Relaxed point defects in MgHg2CdSe4 (I-42m)

Each is one defect in a periodic cell, named by the atoms that it adds and removes. Nearby atoms may have rearranged, and its site needn't be the most stable one. Unless it was free, the lattice is the bulk crystal's, which may come from another functional.

One Mg vacancy (Cd8Hg16Mg7Se32), relaxed in r2SCAN+rVV10:
63
Lattice="-12.1941 0 0 0 -12.1941 0 18.2912 18.2912 12.0749" pbc="T T T"
Cd -9.206 -9.206 0.035
Mg -6.097 -6.097 0
Mg 0 -6.097 0
Cd -2.988 -2.988 0.035
Mg -6.097 0 0
Se -1.344 -1.344 1.274
Se 1.344 1.344 1.274
Se -7.609 -7.609 1.457
Se -1.475 -7.615 1.47
Se -4.585 -4.585 1.457
Se 1.475 -4.579 1.47
Se -7.615 -1.475 1.47
Se -4.579 1.475 1.47
Hg -0.125 -2.936 2.922
Hg -2.936 -0.125 2.922
Hg 2.936 0.125 2.922
Hg 0.125 2.936 2.922
Hg -3.031 -6.114 3.008
Hg 3.031 -6.08 3.008
Hg -6.114 -3.031 3.008
Hg -6.08 3.031 3.008
Se 1.559 -1.559 4.534
Se -1.559 1.559 4.534
Se -1.541 -4.52 4.561
Se 4.549 -4.549 4.58
Se -4.52 -1.541 4.561
Se 4.52 1.541 4.561
Se -4.549 4.549 4.58
Se 1.541 4.52 4.561
Mg 3.037 -3.037 6.026
Cd 0 0 5.986
Cd 6.097 0 6.037
Mg -3.037 3.037 6.026
Mg 3.06 3.06 6.049
Cd 0 6.097 6.037
Mg 9.134 9.134 6.049
Cd 6.097 6.097 6.089
Se 1.548 1.548 7.495
Se 7.638 1.577 7.514
Se 4.538 4.538 7.541
Se 10.617 4.556 7.514
Se 1.577 7.638 7.514
Se 7.656 7.656 7.541
Se 4.556 10.617 7.514
Se 10.646 10.646 7.495
Hg 12.211 3.066 9.067
Hg 12.177 9.128 9.067
Hg 3.066 12.211 9.067
Hg 9.128 12.177 9.067
Hg 6.222 3.161 9.153
Hg 9.033 5.972 9.153
Hg 3.161 6.222 9.153
Hg 5.972 9.033 9.153
Se 13.712 4.622 10.605
Se 10.676 7.572 10.605
Se 7.572 10.676 10.605
Se 13.706 10.682 10.618
Se 4.622 13.712 10.605
Se 10.682 13.706 10.618
Se 7.441 4.753 10.8
Se 4.753 7.441 10.8
Cd 15.303 9.085 12.04
Cd 9.085 15.303 12.04

As in place of one Se atom (AsCd6Hg12Mg6Se23, charge +1), loosely relaxed in r2SCAN+rVV10:
48
Lattice="3.0485 -9.1456 -6.0374 3.0485 9.1456 -6.0374 9.1456 -3.0485 6.0374" pbc="T T T"
Hg 6.19 -2.932 -9.394
Hg 9.488 -0.2 -8.59
Hg 6.623 2.558 -8.437
Se 4.68 -4.361 -7.733
Se 7.586 -1.577 -7.511
Se 4.49 1.468 -7.343
Mg 3.125 -3.158 -6.143
Mg 9.141 -3.052 -6.066
Cd 5.958 -5.95 -6.022
Cd 6.015 6.118 -6.047
Cd 6.026 -0.125 -5.905
Mg 9.145 2.974 -5.882
As 3.816 -6.922 -4.875
Se 13.668 -4.474 -4.699
Se 7.677 -4.533 -4.602
Se 10.673 -1.582 -4.62
Se 4.608 4.465 -4.615
Se 4.478 -1.706 -4.503
Se 7.567 1.522 -4.524
Hg 3.092 0.082 -3.153
Hg 9.251 -6.044 -3.107
Hg 9.101 -0.102 -3.111
Hg 6.152 -3.122 -2.986
Hg 12.207 -3.053 -2.984
Hg 6.045 2.996 -2.859
Hg 11.938 3.374 -2.542
Se 10.548 -10.729 -1.729
Se 10.651 1.416 -1.479
Se 7.598 4.645 -1.511
Se 7.706 -7.464 -1.362
Se 10.721 -4.635 -1.416
Se 7.56 -1.481 -1.429
Se 1.525 -1.29 -1.368
Se 4.463 1.517 -1.375
Se 4.724 -4.547 -1.239
Mg 11.976 -12.039 -0.101
Cd 9.244 -9.187 -0.019
Cd 9.173 -3.02 -0.023
Mg 6.056 0.046 -0.024
Mg 12.171 0.011 0.026
Cd 9.075 3.014 -0.036
Se 11.276 -8.137 1.294
Se 7.691 -4.674 1.449
Se 4.48 -1.384 1.414
Se 7.584 1.452 1.438
Se 10.657 -1.444 1.454
Hg 5.986 -3.115 2.747
Hg 9.184 0.059 3.128

As in place of one Se atom (AsCd6Hg12Mg6Se23, charge +3), relaxed in r2SCAN+rVV10:
48
Lattice="3.0485 -9.1456 -6.0374 3.0485 9.1456 -6.0374 9.1456 -3.0485 6.0374" pbc="T T T"
Hg 6.342 -3.013 -9.493
Hg 9.527 -0.182 -8.317
Hg 6.078 3.148 -7.95
Se 4.73 -4.148 -7.681
Se 7.568 -1.6 -7.559
Se 4.392 1.363 -7.506
Cd 5.772 -5.99 -6.13
Mg 3.081 -3.083 -6.091
Mg 9.049 -3.14 -6.119
Cd 6.039 -0.078 -5.997
Cd 12.298 -0.005 -5.876
Mg 9.241 2.976 -5.888
As 3.428 -6.902 -5.217
Se 7.575 -4.652 -4.682
Se 13.566 -4.715 -4.661
Se 10.601 -1.626 -4.714
Se 4.689 4.383 -4.722
Se 4.459 -1.586 -4.55
Se 7.553 1.569 -4.596
Hg 8.899 5.789 -3.425
Hg 9.255 -5.96 -3.15
Hg 12.017 -3.191 -3.157
Hg 6.241 -2.97 -3.219
Hg 9.028 -0.105 -3.228
Hg 3.128 0.164 -3.136
Hg 6.017 2.948 -2.843
Hg 12.039 3.235 -2.419
Se 10.653 1.289 -1.554
Se 7.547 -1.473 -1.485
Se 7.607 4.59 -1.489
Se 10.661 -4.605 -1.39
Se 1.656 -1.39 -1.366
Se 7.865 -7.455 -1.309
Se 4.906 -4.467 -1.314
Se 4.439 1.518 -1.318
Se 11.268 -10.366 -1.242
Cd 9.042 2.828 -0.132
Cd 9.098 -2.986 -0.018
Mg 12.158 -0.088 -0.004
Mg 6.026 -0.03 -0.035
Mg 11.972 5.795 -0.048
Cd 3.161 -2.998 0.091
Se 7.496 1.427 1.432
Se 11.274 -8.007 1.542
Se 10.633 -1.457 1.463
Se 7.782 -4.695 1.556
Se 4.564 -1.35 1.61
Hg 9.418 0.405 2.885

As in place of one Se atom (AsCd6Hg12Mg6Se23, charge +2, atomic moments summing to 0.6 μB), relaxed in r2SCAN+rVV10:
48
Lattice="3.0485 -9.1456 -6.0374 3.0485 9.1456 -6.0374 9.1456 -3.0485 6.0374" pbc="T T T"
Hg 9.156 -0.146 -9.048
Hg 6.125 -3.168 -8.915
Hg 5.709 3.357 -8.615
Se 7.622 -1.569 -7.459
Se 4.437 1.44 -7.51
Se 4.577 -4.617 -7.358
Cd 6.234 -6.254 -6.089
Cd 12.077 -0.021 -6.078
Mg 9.109 -3.091 -6.031
Mg 3.072 -3.042 -6.025
Cd 6.082 0 -6.001
Mg 14.731 -3.219 -5.94
As 4.861 -8.293 -5.148
Se 7.732 1.545 -4.663
Se 4.479 4.624 -4.69
Se 7.654 -4.611 -4.591
Se 4.483 -1.52 -4.553
Se 10.541 -1.536 -4.59
Se 13.582 -4.77 -4.418
Hg 11.766 2.745 -3.453
Hg 6.232 3.219 -3.333
Hg 6.177 -2.988 -3.174
Hg 12 -3.106 -3.104
Hg 9.133 -6.14 -2.991
Hg 3.301 0.285 -3.021
Hg 9.083 0.001 -2.941
Hg 9.212 6.133 -2.794
Se 4.95 1.654 -1.558
Se 7.49 -7.589 -1.503
Se 4.575 -4.445 -1.51
Se 7.558 4.612 -1.477
Se 10.759 -10.591 -1.402
Se 10.681 -4.672 -1.425
Se 7.598 -1.559 -1.45
Se 10.701 1.51 -1.438
Se 1.795 -0.787 -0.921
Mg 6.021 -6.034 -0.108
Mg 6.152 -0.003 -0.054
Cd 9.199 -3.07 0.008
Mg 12.168 -0.045 -0.01
Cd 9.005 2.986 -0.015
Cd 3.117 -2.939 0.118
Se 10.695 -7.636 1.413
Se 7.462 -4.507 1.405
Se 4.784 -1.488 1.521
Se 10.708 -1.497 1.482
Se 7.555 1.431 1.501
Hg 9.251 0.101 2.993

One interstitial Ag atom (AgCd6Hg12Mg6Se24), relaxed in r2SCAN+rVV10 with the lattice free:
49
Lattice="6.1345 6.1474 0 6.1245 -6.1375 0 -9.1868 9.2062 -18.1281" pbc="T T T"
Se -1.456 4.489 -16.757
Se -4.637 7.789 -16.757
Se 1.569 7.734 -16.694
Se -1.527 10.69 -16.694
Hg -3.047 6.139 -15.496
Hg -3.042 12.281 -15.208
Hg 0.021 9.212 -15.109
Hg 0.016 3.07 -15.006
Se -4.537 4.743 -13.608
Se 1.553 4.657 -13.571
Se -1.556 7.535 -13.608
Se 4.613 7.63 -13.571
Mg 0.016 0.054 -12.102
Cd -3.029 3.071 -12.102
Mg 0.015 6.086 -12.102
Cd -3.064 9.206 -12.102
Ag 0.021 9.212 -12.113
Se 1.553 1.481 -10.632
Se -1.522 4.659 -10.632
Se 4.576 4.745 -10.607
Se 1.59 7.542 -10.607
Hg 0.016 3.07 -9.201
Hg 0.021 9.212 -9.09
Hg 3.078 0.001 -8.978
Hg 3.083 6.144 -8.73
Se -1.466 1.646 -7.466
Se 4.598 1.593 -7.504
Se 1.497 4.494 -7.466
Se 7.692 4.557 -7.504
Mg 3.083 -3.052 -6.028
Cd 0.039 0.004 -6.02
Cd 6.117 -0.001 -6.02
Mg 3.073 3.054 -6.028
Se 4.532 -1.528 -4.563
Se 1.623 1.53 -4.563
Se 7.75 1.532 -4.617
Se 4.54 4.618 -4.617
Hg 6.145 3.075 -3.19
Hg 0.016 3.07 -3.124
Hg 3.078 0.001 -2.895
Hg 9.207 0.006 -2.943
Se 4.668 -4.611 -1.479
Se 7.612 -1.525 -1.479
Se 4.7 1.557 -1.505
Se 7.591 4.593 -1.505
Cd 3.105 3.084 -0.055
Cd 9.185 3.065 -0.055
Mg 6.144 0.02 -0.048
Mg 6.146 6.13 -0.048
